Relaxed crystal structures

Rb2VOF5 (Imm2), relaxed in r2SCAN:
{"group": "Imm2", "cell": {"a": 6.489, "b": 9.316, "c": 6.677}, "sites": [["Rb", "4d", 0, 0.2456, 0], ["V", "2a", 0, 0, 0.4971], ["O", "2a", 0, 0, 0.7377], ["F", "2a", 0, 0, 0.2024], ["F", "4c", 0.2808, 0, 0.4687], ["F", "4d", 0, 0.1977, 0.469]]}

AcOF (R-3m), relaxed in r2SCAN:
{"group": "R-3m", "cell": {"a": 4.198, "c": 20.951}, "sites": [["Ac", "6c", 0, 0, 0.2423], ["O", "6c", 0, 0, 0.1229], ["F", "6c", 0, 0, 0.3707]]}

Si2OF6 (R-3), relaxed in r2SCAN:
{"group": "R-3", "cell": {"a": 7.801, "c": 7.152}, "sites": [["O", "3a", 0, 0, 0], ["Si", "6c", 0, 0, 0.222], ["F", "18f", 0.2016, 0.0339, 0.3016]]}

BaBOF3 (Ama2), relaxed in r2SCAN:
{"group": "Ama2", "cell": {"a": 4.706, "b": 13.987, "c": 4.715}, "sites": [["Ba", "4b", 0.25, 0.8449, 0.628], ["B", "4b", 0.25, 0.042, 0.1061], ["O", "4a", 0, 0, -0.0063], ["F", "4b", 0.25, 0.1423, 0.0331], ["F", "4b", 0.25, 0.0429, 0.4148], ["F", "4b", 0.25, 0.2562, 0.6013]]}

BOF (P63), relaxed in r2SCAN:
{"group": "P6_3", "cell": {"a": 7.225, "c": 4.088}, "sites": [["B", "6c", 0.2269, 0.0519, 0], ["O", "6c", 0.2077, 0.0475, 0.363], ["F", "6c", 0.419, 0.0956, 0.9001]]}

AlOF (Pnma), relaxed in r2SCAN:
{"group": "Pbnm", "cell": {"a": 4.727, "b": 8.915, "c": 2.868}, "sites": [["Al", "4c", -0.0153, 0.841, 0.25], ["O", "4c", 0.8294, 0.2293, 0.25], ["F", "4c", 0.1912, 0.0294, 0.25]]}

Be2OF2 (I-4m2), relaxed in r2SCAN:
{"group": "I-4m2", "cell": {"a": 2.687, "c": 11.894}, "sites": [["O", "2a", 0, 0, 0], ["Be", "4f", 0, 0.5, 0.0795], ["F", "4e", 0, 0, 0.3521]]}
